Relaxed structures from a DFT study of tBuCOOH adsorbed on bare Ru(0001)

They can include metastable forms and reference structures, such as a clean host or a free molecule. Learned potentials proposed many of the starting structures, and made any amorphous part.

A slab (C5H10O2Ru64), relaxed in r2SCAN+rVV10 with the first 32 atoms held:
81
Lattice="10.788 0 0 -5.394 9.3427 0 0 0 27" pbc="T T F"
Ru 0 1.557 5
Ru 2.697 1.557 5
Ru 5.394 1.557 5
Ru 8.091 1.557 5
Ru -1.349 3.893 5
Ru 1.349 3.893 5
Ru 4.045 3.893 5
Ru 6.743 3.893 5
Ru -2.697 6.229 5
Ru 0 6.229 5
Ru 2.697 6.229 5
Ru 5.394 6.229 5
Ru -4.045 8.564 5
Ru -1.349 8.564 5
Ru 1.349 8.564 5
Ru 4.045 8.564 5
Ru 1.349 0.779 7.126
Ru 4.045 0.779 7.126
Ru 6.743 0.779 7.126
Ru 9.44 0.779 7.126
Ru 0 3.114 7.126
Ru 2.697 3.114 7.126
Ru 5.394 3.114 7.126
Ru 8.091 3.114 7.126
Ru -1.349 5.45 7.126
Ru 1.349 5.45 7.126
Ru 4.045 5.45 7.126
Ru 6.743 5.45 7.126
Ru -2.697 7.786 7.126
Ru 0 7.786 7.126
Ru 2.697 7.786 7.126
Ru 5.394 7.786 7.126
Ru 2.703 1.553 9.245
Ru 8.102 1.552 9.248
Ru -1.339 3.888 9.247
Ru 1.36 3.888 9.237
Ru 6.751 3.888 9.242
Ru 0.011 6.224 9.247
Ru 2.705 6.224 9.247
Ru -4.04 8.559 9.247
Ru -1.34 8.559 9.241
Ru 1.358 8.558 9.247
Ru 4.057 8.557 9.238
Ru 0.006 1.552 9.255
Ru 5.4 1.55 9.253
Ru 4.055 3.887 9.25
Ru -2.687 6.226 9.252
Ru 5.404 6.224 9.25
Ru 1.355 0.775 11.34
Ru 4.077 0.787 11.288
Ru 6.755 0.773 11.299
Ru 9.417 0.771 11.294
Ru -0.008 3.139 11.289
Ru 2.72 3.138 11.289
Ru 5.397 3.11 11.296
Ru 8.101 3.109 11.298
Ru -1.338 5.446 11.298
Ru 1.351 5.439 11.3
Ru 6.748 5.449 11.297
Ru 4.049 5.451 11.299
Ru -2.687 7.754 11.287
Ru 0.003 7.784 11.297
Ru 2.708 7.79 11.3
Ru 5.386 7.763 11.294
O 1.785 0.742 13.429
H -0.298 1.772 13.429
C 1.265 1.314 14.396
O 0.071 1.85 14.359
H 3.293 2.995 14.643
H 3.84 0.55 14.93
H 1.873 3.696 15.442
C 2.65 2.935 15.526
C 2.041 1.524 15.673
C 3.156 0.485 15.777
H -2.642 8.814 15.808
H 3.258 3.15 16.407
H 3.723 0.658 16.693
H 0.336 2.223 16.835
C 1.119 1.469 16.892
H 0.649 0.488 16.986
H 1.709 1.65 17.792

A slab (C5H10O2Ru64), relaxed in r2SCAN+rVV10 with the first 32 atoms held:
81
Lattice="10.788 0 0 -5.394 9.3427 0 0 0 27" pbc="T T F"
Ru 0 1.557 5
Ru 2.697 1.557 5
Ru 5.394 1.557 5
Ru 8.091 1.557 5
Ru -1.349 3.893 5
Ru 1.349 3.893 5
Ru 4.045 3.893 5
Ru 6.743 3.893 5
Ru -2.697 6.229 5
Ru 0 6.229 5
Ru 2.697 6.229 5
Ru 5.394 6.229 5
Ru -4.045 8.564 5
Ru -1.349 8.564 5
Ru 1.349 8.564 5
Ru 4.045 8.564 5
Ru 1.349 0.779 7.126
Ru 4.045 0.779 7.126
Ru 6.743 0.779 7.126
Ru 9.44 0.779 7.126
Ru 0 3.114 7.126
Ru 2.697 3.114 7.126
Ru 5.394 3.114 7.126
Ru 8.091 3.114 7.126
Ru -1.349 5.45 7.126
Ru 1.349 5.45 7.126
Ru 4.045 5.45 7.126
Ru 6.743 5.45 7.126
Ru -2.697 7.786 7.126
Ru 0 7.786 7.126
Ru 2.697 7.786 7.126
Ru 5.394 7.786 7.126
Ru 0 1.557 9.239
Ru 2.702 1.553 9.228
Ru 5.415 1.562 9.22
Ru 6.758 3.899 9.25
Ru 2.704 6.221 9.245
Ru -4.04 8.556 9.242
Ru -1.337 8.552 9.224
Ru 4.052 8.56 9.246
Ru 8.105 1.548 9.25
Ru -1.337 3.89 9.256
Ru 1.367 3.891 9.264
Ru 4.052 3.888 9.254
Ru -2.688 6.229 9.269
Ru 0.013 6.219 9.259
Ru 5.403 6.218 9.252
Ru 1.356 8.56 9.252
Ru 1.347 0.716 11.301
Ru 4.071 0.791 11.27
Ru 6.764 0.784 11.291
Ru 9.436 0.778 11.292
Ru -0.018 3.128 11.291
Ru 2.712 3.087 11.341
Ru 5.433 3.138 11.283
Ru 8.104 3.108 11.297
Ru -1.333 5.42 11.299
Ru 6.745 5.44 11.303
Ru 1.352 5.454 11.305
Ru 4.048 5.455 11.298
Ru 5.357 7.748 11.29
Ru -2.729 7.813 11.324
Ru 0.018 7.771 11.307
Ru 2.702 7.779 11.299
O 2.241 0.126 13.11
C 3.366 0.898 13.253
O 2.94 2.317 13.434
H -0.026 8.263 13.486
H 6.136 1.23 13.762
H 2.068 2.295 13.865
H -1.578 7.694 14.183
C -0.737 8.372 14.333
C 4.218 0.485 14.474
C 5.449 1.375 14.609
H 5.183 2.433 14.643
H -0.18 8.054 15.218
H 5.997 1.122 15.52
H 2.437 0.019 15.642
C 3.347 0.614 15.736
H 3.075 1.655 15.921
H 3.903 0.26 16.606

A slab (C5H10O2Ru64), relaxed in r2SCAN+rVV10 with the first 32 atoms held:
81
Lattice="10.788 0 0 -5.394 9.3427 0 0 0 27" pbc="T T F"
Ru 0 1.557 5
Ru 2.697 1.557 5
Ru 5.394 1.557 5
Ru 8.091 1.557 5
Ru -1.349 3.893 5
Ru 1.349 3.893 5
Ru 4.045 3.893 5
Ru 6.743 3.893 5
Ru -2.697 6.229 5
Ru 0 6.229 5
Ru 2.697 6.229 5
Ru 5.394 6.229 5
Ru -4.045 8.564 5
Ru -1.349 8.564 5
Ru 1.349 8.564 5
Ru 4.045 8.564 5
Ru 1.349 0.779 7.126
Ru 4.045 0.779 7.126
Ru 6.743 0.779 7.126
Ru 9.44 0.779 7.126
Ru 0 3.114 7.126
Ru 2.697 3.114 7.126
Ru 5.394 3.114 7.126
Ru 8.091 3.114 7.126
Ru -1.349 5.45 7.126
Ru 1.349 5.45 7.126
Ru 4.045 5.45 7.126
Ru 6.743 5.45 7.126
Ru -2.697 7.786 7.126
Ru 0 7.786 7.126
Ru 2.697 7.786 7.126
Ru 5.394 7.786 7.126
Ru 2.706 1.552 9.243
Ru 5.403 1.552 9.247
Ru 8.103 1.552 9.237
Ru -1.341 3.888 9.247
Ru 6.753 3.889 9.247
Ru -2.688 6.222 9.247
Ru 0.011 6.221 9.237
Ru 2.702 6.223 9.246
Ru 5.403 6.223 9.241
Ru -1.338 8.559 9.248
Ru 4.051 8.56 9.245
Ru 0.009 1.551 9.251
Ru 1.359 3.888 9.251
Ru 4.055 3.89 9.252
Ru -4.039 8.557 9.253
Ru 1.355 8.559 9.255
Ru 1.351 0.774 11.297
Ru 4.055 0.773 11.298
Ru 6.735 0.803 11.289
Ru 9.461 0.801 11.29
Ru 0.003 3.114 11.299
Ru 2.703 3.114 11.297
Ru 5.405 3.11 11.299
Ru 8.093 3.103 11.3
Ru 1.341 5.426 11.293
Ru 4.056 5.418 11.287
Ru 6.745 5.448 11.297
Ru -1.337 5.455 11.3
Ru -2.685 7.78 11.299
Ru -0.023 7.778 11.293
Ru 2.703 7.781 11.34
Ru 5.425 7.794 11.288
O 3.115 7.71 13.43
H 1.05 8.777 13.422
C 2.58 8.249 14.407
O 1.399 8.813 14.362
H 10.125 0.41 14.747
H 5.057 7.265 15.003
H 8.737 1.218 15.5
C 9.447 0.396 15.604
C 3.327 8.38 15.712
H 3.863 6.275 15.849
C 4.351 7.252 15.834
H 10.035 0.554 16.51
H 4.907 7.374 16.764
H 1.654 9.205 16.837
C 2.367 8.385 16.902
H 1.81 7.448 16.962
H 2.943 8.498 17.822

A slab (C5H10O2Ru64), relaxed in r2SCAN+rVV10 with the first 32 atoms held:
81
Lattice="10.788 0 0 -5.394 9.3427 0 0 0 27" pbc="T T F"
Ru 0 1.557 5
Ru 2.697 1.557 5
Ru 5.394 1.557 5
Ru 8.091 1.557 5
Ru -1.349 3.893 5
Ru 1.349 3.893 5
Ru 4.045 3.893 5
Ru 6.743 3.893 5
Ru -2.697 6.229 5
Ru 0 6.229 5
Ru 2.697 6.229 5
Ru 5.394 6.229 5
Ru -4.045 8.564 5
Ru -1.349 8.564 5
Ru 1.349 8.564 5
Ru 4.045 8.564 5
Ru 1.349 0.779 7.126
Ru 4.045 0.779 7.126
Ru 6.743 0.779 7.126
Ru 9.44 0.779 7.126
Ru 0 3.114 7.126
Ru 2.697 3.114 7.126
Ru 5.394 3.114 7.126
Ru 8.091 3.114 7.126
Ru -1.349 5.45 7.126
Ru 1.349 5.45 7.126
Ru 4.045 5.45 7.126
Ru 6.743 5.45 7.126
Ru -2.697 7.786 7.126
Ru 0 7.786 7.126
Ru 2.697 7.786 7.126
Ru 5.394 7.786 7.126
Ru 2.704 1.555 9.247
Ru 8.1 1.552 9.247
Ru -1.339 3.887 9.247
Ru 1.36 3.887 9.237
Ru 6.751 3.888 9.242
Ru 0.01 6.224 9.247
Ru 2.705 6.224 9.247
Ru -4.039 8.561 9.245
Ru -1.34 8.559 9.241
Ru 1.358 8.557 9.247
Ru 4.056 8.557 9.237
Ru 0.008 1.555 9.255
Ru 5.401 1.55 9.252
Ru 4.055 3.886 9.251
Ru -2.688 6.227 9.253
Ru 5.404 6.224 9.25
Ru 1.355 0.776 11.339
Ru 4.078 0.786 11.287
Ru 6.752 0.772 11.299
Ru 9.414 0.773 11.289
Ru -0.006 3.139 11.293
Ru 2.714 3.133 11.293
Ru 5.397 3.11 11.297
Ru 8.101 3.109 11.298
Ru -1.338 5.442 11.299
Ru 1.35 5.438 11.3
Ru 4.047 5.448 11.299
Ru 6.748 5.45 11.297
Ru -2.689 7.754 11.288
Ru 0.003 7.785 11.297
Ru 2.708 7.79 11.3
Ru 5.385 7.755 11.29
O 1.62 0.456 13.429
H -0.335 1.715 13.418
C 0.889 0.658 14.407
O -0.189 1.4 14.361
H 5.924 7.41 14.814
H -2.486 8.247 14.982
H 4.605 8.296 15.603
C 5.663 8.038 15.67
C -4.242 9.303 15.719
H 3.274 0.441 15.772
C -2.769 8.906 15.804
H 5.825 7.46 16.582
H -2.594 8.381 16.744
C 0.75 0.843 16.901
H -0.305 1.111 16.858
H 1.339 1.762 16.924
H 0.932 0.298 17.829

A slab (C5H10O2Ru64), relaxed in rev-vdW-DF2 with the first 32 atoms held:
81
Lattice="10.8452 0 0 -5.4226 9.3922 0 0 0 27.1431" pbc="T T F"
Ru 0 1.565 5.026
Ru 2.711 1.565 5.026
Ru 5.423 1.565 5.026
Ru 8.134 1.565 5.026
Ru -1.356 3.914 5.026
Ru 1.356 3.914 5.026
Ru 4.066 3.914 5.026
Ru 6.779 3.914 5.026
Ru -2.711 6.262 5.026
Ru 0 6.262 5.026
Ru 2.711 6.262 5.026
Ru 5.423 6.262 5.026
Ru -4.066 8.609 5.026
Ru -1.356 8.609 5.026
Ru 1.356 8.609 5.026
Ru 4.066 8.609 5.026
Ru 1.356 0.783 7.164
Ru 4.066 0.783 7.164
Ru 6.779 0.783 7.164
Ru 9.49 0.783 7.164
Ru 0 3.131 7.164
Ru 2.711 3.131 7.164
Ru 5.423 3.131 7.164
Ru 8.134 3.131 7.164
Ru -1.356 5.479 7.164
Ru 1.356 5.479 7.164
Ru 4.066 5.479 7.164
Ru 6.779 5.479 7.164
Ru -2.711 7.827 7.164
Ru 0 7.827 7.164
Ru 2.711 7.827 7.164
Ru 5.423 7.827 7.164
Ru 0.005 1.563 9.303
Ru 2.716 1.564 9.296
Ru 5.427 1.56 9.299
Ru 8.141 1.561 9.294
Ru -1.348 3.909 9.294
Ru 1.366 3.909 9.285
Ru 4.074 3.908 9.298
Ru 6.785 3.91 9.29
Ru -2.704 6.262 9.299
Ru 0.008 6.258 9.294
Ru 2.717 6.259 9.294
Ru 5.431 6.259 9.298
Ru -4.062 8.607 9.296
Ru -1.349 8.606 9.289
Ru 1.363 8.604 9.294
Ru 4.076 8.604 9.284
Ru 4.099 0.789 11.349
Ru -2.702 7.797 11.349
Ru 1.357 0.784 11.407
Ru 6.786 0.778 11.359
Ru 9.464 0.777 11.351
Ru 5.425 3.128 11.357
Ru 8.141 3.127 11.359
Ru -0.007 3.156 11.352
Ru 2.727 3.153 11.354
Ru -1.347 5.475 11.359
Ru 1.356 5.468 11.36
Ru 4.068 5.479 11.359
Ru 6.782 5.48 11.357
Ru 0 7.827 11.358
Ru 2.721 7.832 11.36
Ru 5.412 7.802 11.353
O 1.657 0.59 13.51
H -0.376 1.762 13.457
O -0.148 1.585 14.434
C 0.982 0.916 14.506
H -2.189 8.887 15.19
H -4.473 7.781 15.379
H 3.466 1.185 15.69
C 2.925 0.255 15.92
C 1.407 0.475 15.895
C -4.749 8.527 16.138
H 5.005 8.661 16.119
H 1.474 2.482 16.762
C 0.989 1.512 16.947
H -2.198 9.312 16.923
H -0.097 1.666 16.956
H -4.462 8.137 17.126
H 1.3 1.159 17.941

A slab (C5H10O2Ru64), relaxed in vdW-DF2 with the first 32 atoms held:
81
Lattice="11.1785 0 0 -5.5893 9.6809 0 0 0 27.9774" pbc="T T F"
Ru 0 1.613 5.181
Ru 2.795 1.613 5.181
Ru 5.589 1.613 5.181
Ru 8.384 1.613 5.181
Ru -1.398 4.034 5.181
Ru 1.398 4.034 5.181
Ru 4.191 4.034 5.181
Ru 6.987 4.034 5.181
Ru -2.795 6.455 5.181
Ru 0 6.455 5.181
Ru 2.795 6.455 5.181
Ru 5.589 6.455 5.181
Ru -4.191 8.874 5.181
Ru -1.398 8.874 5.181
Ru 1.398 8.874 5.181
Ru 4.191 8.874 5.181
Ru 1.398 0.807 7.384
Ru 4.191 0.807 7.384
Ru 6.987 0.807 7.384
Ru 9.782 0.807 7.384
Ru 0 3.227 7.384
Ru 2.795 3.227 7.384
Ru 5.589 3.227 7.384
Ru 8.384 3.227 7.384
Ru -1.398 5.647 7.384
Ru 1.398 5.647 7.384
Ru 4.191 5.647 7.384
Ru 6.987 5.647 7.384
Ru -2.795 8.068 7.384
Ru 0 8.068 7.384
Ru 2.795 8.068 7.384
Ru 5.589 8.068 7.384
Ru 0.007 1.611 9.592
Ru 2.798 1.612 9.584
Ru 5.592 1.608 9.584
Ru 8.391 1.61 9.58
Ru -1.39 4.029 9.58
Ru 1.406 4.029 9.57
Ru 4.198 4.028 9.584
Ru 6.992 4.03 9.575
Ru -2.788 6.454 9.584
Ru 0.008 6.451 9.58
Ru 2.799 6.452 9.579
Ru 5.596 6.451 9.583
Ru -4.188 8.874 9.584
Ru -1.392 8.871 9.574
Ru 1.404 8.869 9.58
Ru 4.2 8.868 9.569
Ru 4.227 0.813 11.695
Ru 6.992 0.8 11.705
Ru 9.75 0.804 11.695
Ru 5.59 3.224 11.704
Ru 8.391 3.223 11.704
Ru -0.011 3.254 11.7
Ru 2.811 3.25 11.701
Ru -1.389 5.644 11.705
Ru 1.397 5.635 11.707
Ru 4.191 5.647 11.705
Ru 6.989 5.649 11.704
Ru -2.783 8.033 11.695
Ru 5.576 8.036 11.697
Ru -0.002 8.069 11.705
Ru 2.805 8.073 11.707
Ru 1.396 0.81 11.76
O 1.624 0.554 13.975
H -0.386 1.798 14.016
O -0.203 1.495 14.95
C 0.92 0.763 14.978
H 6.183 7.83 15.564
H -2.587 8.724 15.586
C 1.236 0.116 16.328
H 3.37 0.623 16.286
C 5.95 8.504 16.392
H 4.886 8.745 16.356
C -2.853 9.419 16.384
H 6.157 7.981 17.329
H -2.638 8.945 17.343
H 1.443 1.995 17.441
C 0.871 1.065 17.498
H -0.19 1.315 17.497
H 1.111 0.576 18.444
